Relaxed structures from a DFT study of an adlayer of TaCp on Al-terminated Al3Ta(110)

They can include metastable forms and reference structures, such as a clean host or a free molecule. Learned potentials proposed many of the starting structures, and made any amorphous part.

A slab (Al88C15H15Ta27, net moment 0.2 μB), relaxed in rev-vdW-DF2 with the first 64 atoms held:
145
Lattice="13.8361 0 0 -3.2695 13.4442 0 0 0 27.5" pbc="T T F"
Al 2.39 0.84 6
Al 9.308 0.84 6
Al 0.252 2.521 6
Al 7.17 2.521 6
Al 5.032 4.201 6
Al 11.95 4.201 6
Al 2.893 5.882 6
Al 9.811 5.882 6
Al 0.755 7.562 6
Al 7.673 7.562 6
Al -1.383 9.243 6
Al 5.535 9.243 6
Al 3.397 10.923 6
Al 10.315 10.923 6
Al 1.259 12.604 6
Al 8.177 12.604 6
Al 0 0 7.36
Ta 6.918 0 7.36
Al 4.78 1.681 7.36
Ta 11.698 1.681 7.36
Ta 2.642 3.361 7.36
Al 9.56 3.361 7.36
Al 0.503 5.042 7.36
Ta 7.421 5.042 7.36
Ta -1.635 6.722 7.36
Al 5.283 6.722 7.36
Ta 3.145 8.403 7.36
Al 10.063 8.403 7.36
Al 1.007 10.083 7.36
Ta 7.925 10.083 7.36
Ta -1.131 11.764 7.36
Al 5.787 11.764 7.36
Al 2.39 0.84 8.72
Al 9.308 0.84 8.72
Al 0.252 2.521 8.72
Al 7.17 2.521 8.72
Al 5.032 4.201 8.72
Al 11.95 4.201 8.72
Al 2.893 5.882 8.72
Al 9.811 5.882 8.72
Al 0.755 7.562 8.72
Al 7.673 7.562 8.72
Al -1.383 9.243 8.72
Al 5.535 9.243 8.72
Al 3.397 10.923 8.72
Al 10.315 10.923 8.72
Al 1.259 12.604 8.72
Al 8.177 12.604 8.72
Ta 0 0 10.079
Al 6.918 0 10.079
Ta 4.78 1.681 10.079
Al 11.698 1.681 10.079
Al 2.642 3.361 10.079
Ta 9.56 3.361 10.079
Ta 0.503 5.042 10.079
Al 7.421 5.042 10.079
Al -1.635 6.722 10.079
Ta 5.283 6.722 10.079
Al 3.145 8.403 10.079
Ta 10.063 8.403 10.079
Ta 1.007 10.083 10.079
Al 7.925 10.083 10.079
Al -1.131 11.764 10.079
Ta 5.787 11.764 10.079
Al 9.313 0.842 11.409
Al 0.252 2.523 11.428
Al 7.187 2.529 11.432
Al 11.944 4.197 11.441
Al 2.891 5.88 11.416
Al 9.813 5.886 11.436
Al 0.756 7.567 11.441
Al 7.678 7.562 11.409
Al -1.387 9.239 11.437
Al 5.535 9.237 11.419
Al 3.396 10.918 11.406
Al 10.317 10.919 11.408
Al 1.256 12.588 11.418
Al 8.184 12.606 11.419
Al 2.374 0.833 11.476
Al 5.035 4.221 11.478
Al 4.793 1.684 12.733
Ta 2.645 3.359 12.736
Ta -1.614 6.703 12.656
Ta 11.709 1.707 12.812
Ta 7.419 5.067 12.786
Ta 3.122 8.383 12.811
Ta 7.924 10.086 12.802
Ta -1.158 11.76 12.786
Ta 3.647 13.441 12.787
Al 0.499 5.037 12.929
Al 0.015 0.026 13.002
Al 9.561 3.385 13.012
Al 5.269 6.706 13.003
Al 0.983 10.072 13.007
Al 5.784 11.768 13.02
Al 10.082 8.389 13.079
Al 9.308 0.863 14.04
Al 7.617 7.584 14.047
Al 3.38 10.917 14.031
Al 10.281 10.977 14.046
Al 0.232 2.504 14.129
Al 7.132 2.55 14.123
Al 2.913 5.904 14.097
Al 5.502 9.251 14.062
Al 1.209 12.638 14.08
Al 8.16 12.636 14.061
Al 11.932 4.295 14.161
Al 9.698 5.861 14.171
Al 0.657 7.553 14.159
Al -1.389 9.36 14.176
Al 2.41 0.814 14.296
Al 5.083 4.183 14.307
Ta 4.805 1.628 15.433
Ta 11.89 6.97 15.351
Ta 2.568 3.454 15.482
H 0.091 5.094 16.13
H 3.992 13.329 16.237
C 6.422 0.36 16.735
C 0.915 4.655 16.695
H 2.392 6.347 16.797
H 1.609 12.172 16.768
H 9.83 8.707 16.923
C 2.145 5.308 17.004
C 1.882 13.207 16.967
C 10.638 8.012 17.148
C 6.393 1.687 17.252
H 7.227 2.384 17.281
H 0.119 2.634 17.278
C 0.937 3.35 17.273
H 9.574 6.044 17.275
C 10.506 6.602 17.297
C -1.831 8.357 17.338
H -1.421 9.364 17.34
C 4.331 0.72 17.628
C 11.804 6.064 17.561
C -1.103 7.154 17.585
C 2.947 4.39 17.733
C 5.098 1.907 17.809
H 12.031 5.025 17.779
H -0.045 7.085 17.819
C 2.203 3.187 17.902
H 3.312 0.541 17.953
H 3.941 4.603 18.116
H 4.793 2.796 18.343
H 2.515 2.321 18.473

A slab (Al88C15H15Ta27), relaxed in rev-vdW-DF2 with the first 64 atoms held:
145
Lattice="13.8361 0 0 -3.2695 13.4442 0 0 0 27.5" pbc="T T F"
Al 2.39 0.84 6
Al 9.308 0.84 6
Al 0.252 2.521 6
Al 7.17 2.521 6
Al 5.032 4.201 6
Al 11.95 4.201 6
Al 2.893 5.882 6
Al 9.811 5.882 6
Al 0.755 7.562 6
Al 7.673 7.562 6
Al -1.383 9.243 6
Al 5.535 9.243 6
Al 3.397 10.923 6
Al 10.315 10.923 6
Al 1.259 12.604 6
Al 8.177 12.604 6
Al 0 0 7.36
Ta 6.918 0 7.36
Al 4.78 1.681 7.36
Ta 11.698 1.681 7.36
Ta 2.642 3.361 7.36
Al 9.56 3.361 7.36
Al 0.503 5.042 7.36
Ta 7.421 5.042 7.36
Ta -1.635 6.722 7.36
Al 5.283 6.722 7.36
Ta 3.145 8.403 7.36
Al 10.063 8.403 7.36
Al 1.007 10.083 7.36
Ta 7.925 10.083 7.36
Ta -1.131 11.764 7.36
Al 5.787 11.764 7.36
Al 2.39 0.84 8.72
Al 9.308 0.84 8.72
Al 0.252 2.521 8.72
Al 7.17 2.521 8.72
Al 5.032 4.201 8.72
Al 11.95 4.201 8.72
Al 2.893 5.882 8.72
Al 9.811 5.882 8.72
Al 0.755 7.562 8.72
Al 7.673 7.562 8.72
Al -1.383 9.243 8.72
Al 5.535 9.243 8.72
Al 3.397 10.923 8.72
Al 10.315 10.923 8.72
Al 1.259 12.604 8.72
Al 8.177 12.604 8.72
Ta 0 0 10.079
Al 6.918 0 10.079
Ta 4.78 1.681 10.079
Al 11.698 1.681 10.079
Al 2.642 3.361 10.079
Ta 9.56 3.361 10.079
Ta 0.503 5.042 10.079
Al 7.421 5.042 10.079
Al -1.635 6.722 10.079
Ta 5.283 6.722 10.079
Al 3.145 8.403 10.079
Ta 10.063 8.403 10.079
Ta 1.007 10.083 10.079
Al 7.925 10.083 10.079
Al -1.131 11.764 10.079
Ta 5.787 11.764 10.079
Al 2.387 0.837 11.439
Al 9.303 0.842 11.404
Al 0.25 2.52 11.445
Al 7.167 2.525 11.411
Al 5.034 4.205 11.438
Al 11.955 4.202 11.398
Al 2.894 5.885 11.445
Al 9.809 5.869 11.42
Al 0.756 7.558 11.401
Al -1.369 9.249 11.434
Al 5.535 9.241 11.438
Al 3.393 10.926 11.406
Al 1.254 12.605 11.412
Al 8.178 12.603 11.424
Al 7.652 7.548 11.482
Al 10.324 10.95 11.484
Ta 2.641 3.362 12.638
Al 10.08 8.402 12.734
Ta 7.935 10.076 12.736
Ta 11.698 1.689 12.8
Ta 7.394 5.029 12.797
Ta -1.629 6.713 12.783
Ta 3.134 8.4 12.802
Ta -1.126 11.791 12.798
Ta 3.65 13.442 12.796
Al 0.012 0.007 13.021
Al 4.773 1.686 12.986
Al 9.545 3.373 12.996
Al 0.519 5.032 13.032
Al 5.281 6.716 13.024
Al 0.988 10.091 13
Al 5.786 11.758 13.017
Al 9.302 0.861 14.036
Al 11.918 4.212 14.025
Al 0.734 7.592 14.034
Al 3.374 10.919 14.041
Al 7.178 2.525 14.057
Al 9.755 5.936 14.085
Al 5.491 9.214 14.139
Al -1.442 9.274 14.128
Al 1.256 12.593 14.057
Al 8.203 12.655 14.101
Al 2.39 0.851 14.162
Al 0.222 2.527 14.185
Al 5.02 4.2 14.159
Al 2.879 5.91 14.185
Al 7.675 7.553 14.29
Al 10.342 10.916 14.303
Ta 2.604 3.393 15.343
Ta 10.031 8.393 15.433
Ta 7.773 10.239 15.473
H 5.279 11.943 16.18
H -1.348 6.659 16.251
C 11.646 7.129 16.749
C 6.108 11.477 16.712
H 10.105 5.493 16.769
H 7.616 13.138 16.819
C 10.374 6.529 16.969
C 7.354 12.101 17.012
C 11.609 8.457 17.262
H -1.397 9.158 17.294
H 5.289 9.461 17.272
C 6.12 10.16 17.262
H 3.485 1.225 17.385
C 3.09 2.237 17.373
C 3.864 3.444 17.352
H 4.948 3.507 17.376
C 2.952 4.548 17.43
H 0.873 1.913 17.523
C 1.712 2.601 17.467
C 1.631 4.02 17.492
H 0.714 4.603 17.541
H 3.223 5.599 17.486
C 9.546 7.485 17.622
C 8.149 11.161 17.722
C 10.308 8.674 17.808
H 8.525 7.303 17.942
C 7.389 9.967 17.88
H 9.148 11.356 18.099
H 9.995 9.562 18.339
H 7.691 9.086 18.434

A slab (Al88C15H15Ta27), relaxed in rev-vdW-DF2 with the first 64 atoms held:
145
Lattice="13.8361 0 0 -3.2695 13.4442 0 0 0 27.5" pbc="T T F"
Al 2.39 0.84 6
Al 9.308 0.84 6
Al 0.252 2.521 6
Al 7.17 2.521 6
Al 5.032 4.201 6
Al 11.95 4.201 6
Al 2.893 5.882 6
Al 9.811 5.882 6
Al 0.755 7.562 6
Al 7.673 7.562 6
Al -1.383 9.243 6
Al 5.535 9.243 6
Al 3.397 10.923 6
Al 10.315 10.923 6
Al 1.259 12.604 6
Al 8.177 12.604 6
Al 0 0 7.36
Ta 6.918 0 7.36
Al 4.78 1.681 7.36
Ta 11.698 1.681 7.36
Ta 2.642 3.361 7.36
Al 9.56 3.361 7.36
Al 0.503 5.042 7.36
Ta 7.421 5.042 7.36
Ta -1.635 6.722 7.36
Al 5.283 6.722 7.36
Ta 3.145 8.403 7.36
Al 10.063 8.403 7.36
Al 1.007 10.083 7.36
Ta 7.925 10.083 7.36
Ta -1.131 11.764 7.36
Al 5.787 11.764 7.36
Al 2.39 0.84 8.72
Al 9.308 0.84 8.72
Al 0.252 2.521 8.72
Al 7.17 2.521 8.72
Al 5.032 4.201 8.72
Al 11.95 4.201 8.72
Al 2.893 5.882 8.72
Al 9.811 5.882 8.72
Al 0.755 7.562 8.72
Al 7.673 7.562 8.72
Al -1.383 9.243 8.72
Al 5.535 9.243 8.72
Al 3.397 10.923 8.72
Al 10.315 10.923 8.72
Al 1.259 12.604 8.72
Al 8.177 12.604 8.72
Ta 0 0 10.079
Al 6.918 0 10.079
Ta 4.78 1.681 10.079
Al 11.698 1.681 10.079
Al 2.642 3.361 10.079
Ta 9.56 3.361 10.079
Ta 0.503 5.042 10.079
Al 7.421 5.042 10.079
Al -1.635 6.722 10.079
Ta 5.283 6.722 10.079
Al 3.145 8.403 10.079
Ta 10.063 8.403 10.079
Ta 1.007 10.083 10.079
Al 7.925 10.083 10.079
Al -1.131 11.764 10.079
Ta 5.787 11.764 10.079
Al 9.309 0.836 11.401
Al 0.252 2.519 11.438
Al 7.184 2.527 11.433
Al 11.946 4.203 11.406
Al 2.895 5.881 11.424
Al 9.807 5.883 11.412
Al 0.751 7.565 11.404
Al 7.671 7.56 11.44
Al -1.386 9.246 11.412
Al 5.533 9.241 11.444
Al 3.401 10.923 11.398
Al 10.317 10.927 11.439
Al 1.257 12.591 11.42
Al 8.179 12.608 11.444
Al 2.369 0.825 11.482
Al 5.041 4.227 11.483
Ta 7.922 10.087 12.637
Al 4.797 1.68 12.734
Ta 2.652 3.354 12.736
Ta 11.688 1.676 12.804
Ta 7.428 5.067 12.797
Ta -1.633 6.719 12.797
Ta 3.147 8.41 12.801
Ta -1.156 11.75 12.796
Ta 3.655 13.434 12.783
Al 9.542 3.366 13
Al 0.503 5.036 13.016
Al 5.297 6.728 13.02
Al 10.054 8.41 12.998
Al 0.994 10.095 12.996
Al 5.8 11.756 13.019
Al 10.566 13.438 13.025
Al 9.29 0.867 14.034
Al 11.929 4.195 14.041
Al 0.751 7.582 14.035
Al 3.369 10.932 14.025
Al 0.21 2.49 14.14
Al 7.112 2.55 14.128
Al 2.921 5.931 14.101
Al 9.811 5.868 14.057
Al -1.372 9.245 14.057
Al 1.204 12.657 14.085
Al 7.673 7.56 14.168
Al 5.518 9.252 14.18
Al 10.316 10.925 14.163
Al 8.163 12.618 14.178
Al 2.394 0.83 14.291
Al 5.062 4.192 14.302
Ta 7.921 10.091 15.344
Ta 4.75 1.67 15.433
Ta 2.492 3.515 15.473
H -0.001 5.22 16.178
H 3.94 13.382 16.255
C 0.827 4.755 16.712
C 6.366 0.409 16.751
H 2.336 6.417 16.816
H 1.557 12.216 16.772
C 2.074 5.379 17.009
C 1.825 13.252 16.972
C 6.327 1.737 17.263
H 7.157 2.438 17.294
H 0.009 2.74 17.274
C 0.84 3.439 17.263
H 9.145 8.092 17.397
C 8.59 9.027 17.398
C 9.159 10.339 17.359
H 10.218 10.577 17.389
C 8.078 11.284 17.407
H 6.462 8.341 17.53
C 7.175 9.159 17.48
C 6.858 10.545 17.474
H 5.857 10.968 17.525
H 8.174 12.364 17.468
C 4.265 0.764 17.623
C 2.869 4.44 17.721
C 5.027 1.954 17.808
H 3.244 0.582 17.943
C 2.109 3.247 17.881
H 3.868 4.636 18.097
H 4.713 2.842 18.338
H 2.411 2.367 18.435

A slab (Al88C15H15Ta27), relaxed in rev-vdW-DF2 with the first 64 atoms held:
145
Lattice="13.8361 0 0 -3.2695 13.4442 0 0 0 27.5" pbc="T T F"
Al 2.39 0.84 6
Al 9.308 0.84 6
Al 0.252 2.521 6
Al 7.17 2.521 6
Al 5.032 4.201 6
Al 11.95 4.201 6
Al 2.893 5.882 6
Al 9.811 5.882 6
Al 0.755 7.562 6
Al 7.673 7.562 6
Al -1.383 9.243 6
Al 5.535 9.243 6
Al 3.397 10.923 6
Al 10.315 10.923 6
Al 1.259 12.604 6
Al 8.177 12.604 6
Al 0 0 7.36
Ta 6.918 0 7.36
Al 4.78 1.681 7.36
Ta 11.698 1.681 7.36
Ta 2.642 3.361 7.36
Al 9.56 3.361 7.36
Al 0.503 5.042 7.36
Ta 7.421 5.042 7.36
Ta -1.635 6.722 7.36
Al 5.283 6.722 7.36
Ta 3.145 8.403 7.36
Al 10.063 8.403 7.36
Al 1.007 10.083 7.36
Ta 7.925 10.083 7.36
Ta -1.131 11.764 7.36
Al 5.787 11.764 7.36
Al 2.39 0.84 8.72
Al 9.308 0.84 8.72
Al 0.252 2.521 8.72
Al 7.17 2.521 8.72
Al 5.032 4.201 8.72
Al 11.95 4.201 8.72
Al 2.893 5.882 8.72
Al 9.811 5.882 8.72
Al 0.755 7.562 8.72
Al 7.673 7.562 8.72
Al -1.383 9.243 8.72
Al 5.535 9.243 8.72
Al 3.397 10.923 8.72
Al 10.315 10.923 8.72
Al 1.259 12.604 8.72
Al 8.177 12.604 8.72
Ta 0 0 10.079
Al 6.918 0 10.079
Ta 4.78 1.681 10.079
Al 11.698 1.681 10.079
Al 2.642 3.361 10.079
Ta 9.56 3.361 10.079
Ta 0.503 5.042 10.079
Al 7.421 5.042 10.079
Al -1.635 6.722 10.079
Ta 5.283 6.722 10.079
Al 3.145 8.403 10.079
Ta 10.063 8.403 10.079
Ta 1.007 10.083 10.079
Al 7.925 10.083 10.079
Al -1.131 11.764 10.079
Ta 5.787 11.764 10.079
Al 2.387 0.837 11.439
Al 9.303 0.843 11.404
Al 0.25 2.52 11.445
Al 7.167 2.524 11.412
Al 5.034 4.205 11.438
Al 11.954 4.202 11.398
Al 2.894 5.886 11.445
Al 9.809 5.869 11.42
Al 0.756 7.558 11.401
Al -1.369 9.249 11.434
Al 5.535 9.241 11.438
Al 3.393 10.926 11.406
Al 1.254 12.605 11.412
Al 8.178 12.604 11.424
Al 7.652 7.548 11.482
Al 10.325 10.95 11.483
Ta 2.641 3.363 12.637
Al 10.079 8.402 12.735
Ta 7.935 10.076 12.735
Ta 11.698 1.689 12.8
Ta 7.395 5.029 12.797
Ta -1.629 6.713 12.783
Ta 3.135 8.4 12.802
Ta -1.126 11.791 12.798
Ta 3.65 13.442 12.797
Al 0.012 0.007 13.02
Al 4.773 1.687 12.989
Al 9.545 3.373 12.996
Al 0.519 5.032 13.03
Al 5.281 6.716 13.024
Al 0.988 10.09 13
Al 5.786 11.758 13.017
Al 9.302 0.861 14.035
Al 11.919 4.212 14.026
Al 0.735 7.592 14.034
Al 3.374 10.918 14.041
Al 7.178 2.524 14.057
Al 9.756 5.936 14.086
Al 5.491 9.213 14.138
Al -1.443 9.274 14.129
Al 1.256 12.592 14.057
Al 8.203 12.655 14.101
Al 2.39 0.849 14.162
Al 0.224 2.528 14.185
Al 5.023 4.201 14.159
Al 2.879 5.908 14.184
Al 7.675 7.553 14.29
Al 10.343 10.916 14.303
Ta 2.61 3.39 15.343
Ta 10.03 8.394 15.434
Ta 7.772 10.24 15.472
H 5.275 11.941 16.175
H -1.345 6.668 16.255
C 6.103 11.476 16.709
H 10.111 5.495 16.772
C 11.646 7.136 16.752
H 7.61 13.138 16.819
C 10.376 6.532 16.971
C 7.349 12.1 17.01
C 11.604 8.463 17.265
H -1.403 9.166 17.298
H 5.286 9.458 17.267
C 6.116 10.159 17.259
H 3.597 1.266 17.385
C 3.153 2.258 17.377
C 3.868 3.499 17.352
H 4.948 3.615 17.376
C 2.903 4.559 17.424
H 0.955 1.826 17.527
C 1.76 2.554 17.471
C 1.609 3.966 17.489
H 0.664 4.503 17.541
H 3.122 5.621 17.482
C 9.544 7.486 17.622
C 8.144 11.161 17.722
C 10.302 8.677 17.809
H 8.523 7.302 17.941
C 7.385 9.967 17.879
H 9.142 11.357 18.1
H 9.986 9.565 18.34
H 7.687 9.085 18.431

A slab (Al88C20H20Ta28), relaxed in rev-vdW-DF2 with the first 64 atoms held:
156
Lattice="13.8361 0 0 -3.2695 13.4442 0 0 0 27.5" pbc="T T F"
Al 2.39 0.84 6
Al 9.308 0.84 6
Al 0.252 2.521 6
Al 7.17 2.521 6
Al 5.032 4.201 6
Al 11.95 4.201 6
Al 2.893 5.882 6
Al 9.811 5.882 6
Al 0.755 7.562 6
Al 7.673 7.562 6
Al -1.383 9.243 6
Al 5.535 9.243 6
Al 3.397 10.923 6
Al 10.315 10.923 6
Al 1.259 12.604 6
Al 8.177 12.604 6
Al 0 0 7.36
Ta 6.918 0 7.36
Al 4.78 1.681 7.36
Ta 11.698 1.681 7.36
Ta 2.642 3.361 7.36
Al 9.56 3.361 7.36
Al 0.503 5.042 7.36
Ta 7.421 5.042 7.36
Ta -1.635 6.722 7.36
Al 5.283 6.722 7.36
Ta 3.145 8.403 7.36
Al 10.063 8.403 7.36
Al 1.007 10.083 7.36
Ta 7.925 10.083 7.36
Ta -1.131 11.764 7.36
Al 5.787 11.764 7.36
Al 2.39 0.84 8.72
Al 9.308 0.84 8.72
Al 0.252 2.521 8.72
Al 7.17 2.521 8.72
Al 5.032 4.201 8.72
Al 11.95 4.201 8.72
Al 2.893 5.882 8.72
Al 9.811 5.882 8.72
Al 0.755 7.562 8.72
Al 7.673 7.562 8.72
Al -1.383 9.243 8.72
Al 5.535 9.243 8.72
Al 3.397 10.923 8.72
Al 10.315 10.923 8.72
Al 1.259 12.604 8.72
Al 8.177 12.604 8.72
Ta 0 0 10.079
Al 6.918 0 10.079
Ta 4.78 1.681 10.079
Al 11.698 1.681 10.079
Al 2.642 3.361 10.079
Ta 9.56 3.361 10.079
Ta 0.503 5.042 10.079
Al 7.421 5.042 10.079
Al -1.635 6.722 10.079
Ta 5.283 6.722 10.079
Al 3.145 8.403 10.079
Ta 10.063 8.403 10.079
Ta 1.007 10.083 10.079
Al 7.925 10.083 10.079
Al -1.131 11.764 10.079
Ta 5.787 11.764 10.079
Al 9.314 0.842 11.401
Al 0.251 2.516 11.429
Al 7.191 2.532 11.433
Al 11.945 4.201 11.442
Al 2.896 5.883 11.415
Al 9.81 5.884 11.428
Al 0.753 7.565 11.442
Al 7.671 7.561 11.449
Al -1.387 9.243 11.428
Al 5.534 9.24 11.437
Al 3.396 10.918 11.397
Al 10.316 10.927 11.449
Al 1.253 12.583 11.419
Al 8.18 12.607 11.438
Al 2.367 0.825 11.485
Al 5.041 4.23 11.485
Ta -1.628 6.715 12.645
Al 4.796 1.682 12.733
Ta 2.642 3.361 12.743
Ta 7.93 10.08 12.65
Ta 11.702 1.7 12.814
Ta 7.431 5.082 12.81
Ta 3.126 8.39 12.813
Ta -1.17 11.745 12.81
Ta 3.653 13.435 12.787
Al 9.569 3.398 13.004
Al 0.487 5.045 12.954
Al 5.294 6.727 13.017
Al 10.07 8.399 12.995
Al 0.971 10.063 12.998
Al -3.269 13.442 13.017
Al 5.801 11.755 13.073
Al 9.29 0.893 14.027
Al 3.345 10.927 14.018
Al 0.241 2.497 14.124
Al 7.141 2.561 14.119
Al 2.921 5.896 14.087
Al 1.201 12.629 14.078
Al 11.941 4.254 14.177
Al 9.746 5.875 14.158
Al 0.699 7.555 14.176
Al 7.643 7.639 14.194
Al 5.444 9.235 14.16
Al -1.392 9.311 14.161
Al 10.232 10.938 14.194
Al 8.162 12.696 14.162
Al 2.408 0.802 14.312
Al 5.095 4.186 14.315
Ta 4.831 1.612 15.429
Ta 12.021 6.869 15.352
Ta 7.705 10.257 15.356
Ta 2.607 3.424 15.49
H 0.139 5.028 16.145
H 4.004 13.314 16.162
C 6.457 0.339 16.701
C 0.971 4.612 16.714
H 2.429 6.321 16.777
H 9.981 8.578 16.828
H 1.632 12.162 16.763
H 5.54 11.869 16.947
C 2.196 5.283 17.003
C 1.918 13.194 16.96
C 10.775 7.901 17.128
C 6.451 1.665 17.22
H 7.29 2.357 17.231
C 6.398 11.236 17.161
H 0.203 2.589 17.325
C 1.012 3.315 17.308
H 9.717 5.929 17.256
C 10.644 6.494 17.296
C -1.7 8.257 17.335
H 5.478 9.201 17.328
H -1.294 9.265 17.315
C 6.367 9.825 17.339
C 7.741 11.68 17.316
H 8.077 12.713 17.296
C 4.391 0.713 17.639
C 11.942 5.966 17.576
C -0.97 7.061 17.6
C 7.701 9.383 17.592
C 8.556 10.534 17.578
C 3.017 4.381 17.731
C 5.17 1.894 17.804
H 12.172 4.93 17.806
H 0.086 6.998 17.844
H 7.992 8.366 17.836
H 9.615 10.555 17.817
C 2.288 3.174 17.923
H 3.377 0.54 17.986
H 4.014 4.606 18.098
H 4.88 2.787 18.341
H 2.616 2.319 18.502

A slab (Al88C20H20Ta28), relaxed in rev-vdW-DF2 with the first 64 atoms held:
156
Lattice="13.8361 0 0 -3.2695 13.4442 0 0 0 27.5" pbc="T T F"
Al 2.39 0.84 6
Al 9.308 0.84 6
Al 0.252 2.521 6
Al 7.17 2.521 6
Al 5.032 4.201 6
Al 11.95 4.201 6
Al 2.893 5.882 6
Al 9.811 5.882 6
Al 0.755 7.562 6
Al 7.673 7.562 6
Al -1.383 9.243 6
Al 5.535 9.243 6
Al 3.397 10.923 6
Al 10.315 10.923 6
Al 1.259 12.604 6
Al 8.177 12.604 6
Al 0 0 7.36
Ta 6.918 0 7.36
Al 4.78 1.681 7.36
Ta 11.698 1.681 7.36
Ta 2.642 3.361 7.36
Al 9.56 3.361 7.36
Al 0.503 5.042 7.36
Ta 7.421 5.042 7.36
Ta -1.635 6.722 7.36
Al 5.283 6.722 7.36
Ta 3.145 8.403 7.36
Al 10.063 8.403 7.36
Al 1.007 10.083 7.36
Ta 7.925 10.083 7.36
Ta -1.131 11.764 7.36
Al 5.787 11.764 7.36
Al 2.39 0.84 8.72
Al 9.308 0.84 8.72
Al 0.252 2.521 8.72
Al 7.17 2.521 8.72
Al 5.032 4.201 8.72
Al 11.95 4.201 8.72
Al 2.893 5.882 8.72
Al 9.811 5.882 8.72
Al 0.755 7.562 8.72
Al 7.673 7.562 8.72
Al -1.383 9.243 8.72
Al 5.535 9.243 8.72
Al 3.397 10.923 8.72
Al 10.315 10.923 8.72
Al 1.259 12.604 8.72
Al 8.177 12.604 8.72
Ta 0 0 10.079
Al 6.918 0 10.079
Ta 4.78 1.681 10.079
Al 11.698 1.681 10.079
Al 2.642 3.361 10.079
Ta 9.56 3.361 10.079
Ta 0.503 5.042 10.079
Al 7.421 5.042 10.079
Al -1.635 6.722 10.079
Ta 5.283 6.722 10.079
Al 3.145 8.403 10.079
Ta 10.063 8.403 10.079
Ta 1.007 10.083 10.079
Al 7.925 10.083 10.079
Al -1.131 11.764 10.079
Ta 5.787 11.764 10.079
Al 2.38 0.835 11.44
Al 9.3 0.841 11.407
Al 0.245 2.523 11.439
Al 7.166 2.52 11.412
Al 5.033 4.198 11.442
Al 11.956 4.207 11.397
Al 2.9 5.888 11.433
Al 9.819 5.875 11.41
Al 5.536 9.233 11.425
Al 3.405 10.927 11.433
Al 1.251 12.621 11.442
Al 8.174 12.604 11.428
Al 0.755 7.546 11.45
Al 7.662 7.547 11.475
Al -1.38 9.247 11.49
Al 10.329 10.958 11.491
Ta 2.628 3.37 12.636
Al 0.999 10.08 12.717
Ta 7.932 10.073 12.727
Ta 6.927 0.011 12.789
Ta 11.703 1.69 12.803
Ta 7.399 5.025 12.791
Ta 12.195 6.701 12.783
Ta 3.151 8.388 12.795
Al 10.107 8.428 12.762
Ta -1.125 11.787 12.813
Al 4.76 1.675 13.036
Al 9.549 3.373 12.991
Al 0.522 5.077 13.031
Al 5.282 6.7 13.016
Al 5.776 11.755 13.03
Al -3.265 13.437 13.04
Al 9.308 0.856 14.037
Al 11.933 4.215 14.015
Al 9.752 5.947 14.047
Al 7.179 2.519 14.053
Al 2.891 5.887 14.147
Al 5.486 9.196 14.104
Al 3.359 10.918 14.122
Al 1.263 12.562 14.139
Al 8.202 12.651 14.113
Al 2.378 0.836 14.163
Al 0.247 2.536 14.155
Al 5.046 4.204 14.179
Al 0.725 7.658 14.184
Al 7.653 7.547 14.257
Al 10.315 10.889 14.312
Al -1.395 9.318 14.359
Ta 2.665 3.351 15.34
Ta 1.083 10.141 15.351
Ta 9.936 8.368 15.465
Ta 7.713 10.236 15.46
H 5.331 12.088 16.121
H -1.489 6.634 16.366
H 9.981 5.317 16.514
C 6.084 11.531 16.679
C 10.17 6.346 16.824
C 11.431 7.013 16.814
H 7.714 13.055 16.948
H 5.084 9.558 17.084
C 7.358 12.037 17.077
C 5.963 10.192 17.156
H 3.329 11.343 17.214
C 1.091 11.559 17.231
H 0.949 12.635 17.192
C 2.351 10.874 17.251
C 1.435 3.584 17.38
H 0.362 3.755 17.393
C 3.722 3.939 17.423
C 2.449 4.596 17.356
H 2.28 5.669 17.378
C 0.059 10.584 17.426
H 1.587 1.349 17.523
H 4.254 1.767 17.533
C 2.083 2.315 17.469
C 3.486 2.536 17.485
H 4.692 4.426 17.477
C 9.226 7.192 17.473
C 11.264 8.267 17.464
H 2.829 8.695 17.494
C 2.087 9.49 17.462
H -1.004 10.805 17.485
C 0.686 9.306 17.577
H 8.183 6.946 17.65
H -1.8 8.994 17.666
H 0.194 8.354 17.755
C 7.176 9.862 17.821
C 8.035 10.998 17.772
C 9.906 8.373 17.878
H 9.026 11.09 18.207
H 7.375 8.92 18.32
H 9.506 9.173 18.484
